Relaxed surfaces of LuPdGa (Pnma)

Miller indices refer to the conventional cell with roughly a = 6.6 Å, b = 4.4 Å, c = 7.6 Å. A slab's termination, or an adsorbate's site, needn't be the most stable one. Unless it was free, the lattice is the bulk crystal's, which may come from another functional.

A (101) slab (12 Ga, 12 Lu and 12 Pd atoms), relaxed in r2SCAN:
36
Lattice="4.3994 0 0 0 10.1098 0 0 0 28.4394" pbc="T T F"
Ga 3.3 2.375 7.793
Lu 1.1 4.433 7.838
Lu 3.3 9.437 7.796
Pd 1.1 7.455 7.955
Pd 1.1 1.286 8.405
Ga 3.3 6.482 8.445
Pd 3.3 4.272 9.718
Ga 1.1 9.257 9.808
Ga 1.1 3.146 10.491
Lu 3.3 1.084 10.657
Lu 1.1 6.265 10.71
Pd 3.3 8.331 10.755
Lu 3.3 3.859 12.62
Pd 1.1 1.782 12.666
Lu 1.1 9.02 12.821
Ga 3.3 6.907 12.88
Pd 1.1 5.797 13.568
Ga 3.3 0.985 13.715
Ga 1.1 3.499 14.725
Pd 3.3 8.796 14.872
Lu 3.3 5.574 15.618
Ga 1.1 7.686 15.56
Lu 1.1 0.625 15.819
Pd 3.3 2.702 15.774
Pd 1.1 6.262 17.685
Lu 3.3 8.328 17.73
Lu 1.1 3.399 17.782
Ga 3.3 1.338 17.949
Ga 3.3 5.336 18.631
Pd 1.1 0.212 18.722
Pd 3.3 3.197 20.034
Ga 1.1 8.112 19.994
Pd 3.3 7.138 20.485
Lu 3.3 0.051 20.601
Ga 1.1 2.109 20.647
Lu 1.1 5.156 20.644

A (210) slab (16 Ga, 16 Lu and 16 Pd atoms), relaxed in r2SCAN:
48
Lattice="7.5419 0 0 0 11.0791 0 0 0 24.9176" pbc="T T F"
Pd 0.929 0.382 7.926
Pd 2.842 5.922 7.926
Lu 2.252 2.958 8.03
Lu 1.519 8.498 8.03
Ga 0.407 5.32 8.177
Ga 3.364 10.859 8.177
Ga 6.905 2.358 8.564
Ga 4.407 7.897 8.564
Lu 5.208 4.871 9.051
Lu 6.105 10.411 9.051
Pd 4.505 1.851 9.211
Pd 6.808 7.391 9.211
Pd 0.77 3.724 10.397
Pd 3.001 9.264 10.397
Lu 1.488 0.8 10.557
Lu 2.283 6.339 10.557
Ga 3.22 3.32 10.883
Ga 0.551 8.859 10.883
Ga 4.336 0.165 11.35
Ga 6.976 5.704 11.35
Lu 6.032 2.685 11.667
Lu 5.281 8.224 11.667
Pd 4.5 5.294 11.918
Pd 6.813 10.833 11.918
Pd 3.042 1.694 13
Pd 0.729 7.234 13
Lu 1.51 4.303 13.25
Lu 2.261 9.843 13.25
Ga 0.565 1.284 13.567
Ga 3.206 6.823 13.567
Ga 4.321 3.668 14.035
Ga 6.991 9.208 14.035
Lu 5.259 0.648 14.36
Lu 6.054 6.188 14.36
Pd 6.772 3.264 14.52
Pd 4.541 8.803 14.52
Pd 3.037 5.137 15.707
Pd 0.734 10.676 15.707
Lu 2.334 2.117 15.867
Lu 1.437 7.656 15.867
Ga 0.636 4.63 16.354
Ga 3.134 10.17 16.354
Ga 7.135 1.668 16.741
Ga 4.178 7.208 16.741
Lu 5.29 4.03 16.888
Lu 6.023 9.569 16.888
Pd 4.7 1.066 16.992
Pd 6.613 6.606 16.992

A (100) slab (8 Ga, 8 Lu and 8 Pd atoms), relaxed in r2SCAN with the first 10 atoms held:
24
Lattice="4.3994 0 0 0 7.5419 0 0 0 27.5629" pbc="T T F"
Lu 1.1 6.014 11.16
Ga 1.1 3.187 12.302
Pd 3.3 4.48 12.554
Pd 1.1 0.709 12.958
Ga 3.3 6.958 13.21
Lu 3.3 2.243 14.353
Lu 1.1 5.299 14.526
Ga 1.1 0.584 15.668
Pd 3.3 6.833 15.921
Pd 1.1 3.062 16.324
Lu 3.3 2.15 7.848
Lu 1.1 5.405 7.937
Ga 1.1 0.608 8.988
Pd 3.3 6.874 9.082
Pd 1.1 3.113 9.497
Ga 3.3 4.404 9.825
Lu 3.3 1.554 11.034
Ga 3.3 4.36 16.558
Lu 3.3 1.552 17.731
Lu 1.1 5.936 17.869
Pd 3.3 4.404 19.157
Ga 1.1 3.19 19.258
Pd 1.1 0.655 19.462
Ga 3.3 6.847 19.806

A (112) slab (16 Ga, 16 Lu and 16 Pd atoms), relaxed in r2SCAN:
48
Lattice="8.0425 0 0 -3.2294 10.542 0 0 0 24.6303" pbc="T T F"
Ga -0.682 5.01 7.751
Pd 0.468 0.178 7.88
Pd 5.631 3.103 8.014
Lu 2.759 2.064 8.12
Lu 1.413 7.267 8.177
Ga 4.505 8.326 8.155
Ga -0.402 9.641 8.435
Lu 5.651 0.263 8.757
Pd 1.525 4.446 8.838
Lu 4.31 5.405 8.804
Ga -0.13 2.38 8.987
Pd -1.332 7.24 8.969
Pd 2.967 8.277 10.244
Ga 4.779 2.747 10.315
Lu -2.693 10.207 10.535
Pd 3.349 0.677 10.63
Lu -0.954 4.777 10.756
Ga 2.008 5.95 10.814
Ga 5.233 7.173 11.106
Lu 0.098 8.315 11.299
Pd 7.041 1.928 11.454
Lu 1.831 2.965 11.481
Pd 4.243 4.828 11.7
Ga 2.433 10.312 11.705
Ga 2.381 0.23 12.926
Pd 0.57 5.714 12.93
Lu 2.982 7.577 13.149
Pd -2.228 8.614 13.176
Lu 4.715 2.227 13.331
Ga -0.42 3.369 13.524
Ga 2.806 4.592 13.816
Lu 5.768 5.765 13.874
Pd 1.464 9.865 14
Lu 7.506 0.335 14.095
Ga 0.034 7.795 14.316
Pd 1.846 2.265 14.386
Ga 4.943 8.162 15.644
Pd 6.145 3.302 15.661
Lu 0.503 5.137 15.826
Pd 3.288 6.096 15.793
Lu -0.837 10.279 15.873
Ga 5.215 0.901 16.195
Ga 0.308 2.216 16.475
Lu 3.401 3.275 16.453
Lu 2.054 8.478 16.51
Pd -0.818 7.439 16.616
Pd 4.345 10.364 16.75
Ga 5.495 5.532 16.88

A (201) slab (16 Ga, 16 Lu and 16 Pd atoms), relaxed in r2SCAN:
48
Lattice="4.3994 0 0 0 16.5181 0 0 0 27.1822" pbc="T T F"
Ga 3.3 3.564 7.642
Pd 1.1 2.427 8.068
Lu 1.1 5.551 8.297
Ga 1.1 16.413 8.423
Lu 1.1 13.42 8.551
Pd 1.1 8.327 9.068
Pd 3.3 15.155 9.135
Ga 3.3 7.286 9.495
Lu 3.3 10.219 9.593
Lu 3.3 1.417 9.791
Pd 3.3 4.827 10.095
Ga 1.1 3.464 10.43
Ga 3.3 13.114 10.666
Pd 1.1 11.788 10.787
Lu 1.1 15.19 11.26
Ga 1.1 9.318 11.452
Lu 1.1 6.293 11.564
Pd 1.1 1.413 11.957
Pd 3.3 8.233 12.192
Lu 3.3 3.407 12.606
Ga 3.3 0.352 12.724
Lu 3.3 11.002 12.858
Pd 3.3 14.311 13.094
Ga 1.1 13.003 13.342
Ga 3.3 6.26 13.84
Pd 1.1 4.951 14.088
Lu 1.1 8.26 14.324
Ga 1.1 2.392 14.458
Lu 1.1 15.856 14.576
Pd 1.1 11.029 14.991
Pd 3.3 1.331 15.226
Lu 3.3 12.969 15.618
Ga 3.3 9.944 15.73
Lu 3.3 4.072 15.922
Pd 3.3 7.474 16.395
Ga 1.1 6.149 16.516
Ga 3.3 15.799 16.752
Pd 1.1 14.436 17.087
Lu 1.1 1.327 17.391
Lu 1.1 9.043 17.589
Ga 1.1 11.976 17.687
Pd 1.1 4.107 18.047
Pd 3.3 10.935 18.114
Lu 3.3 5.842 18.631
Ga 3.3 2.849 18.76
Lu 3.3 13.712 18.885
Pd 3.3 0.317 19.114
Ga 1.1 15.699 19.54
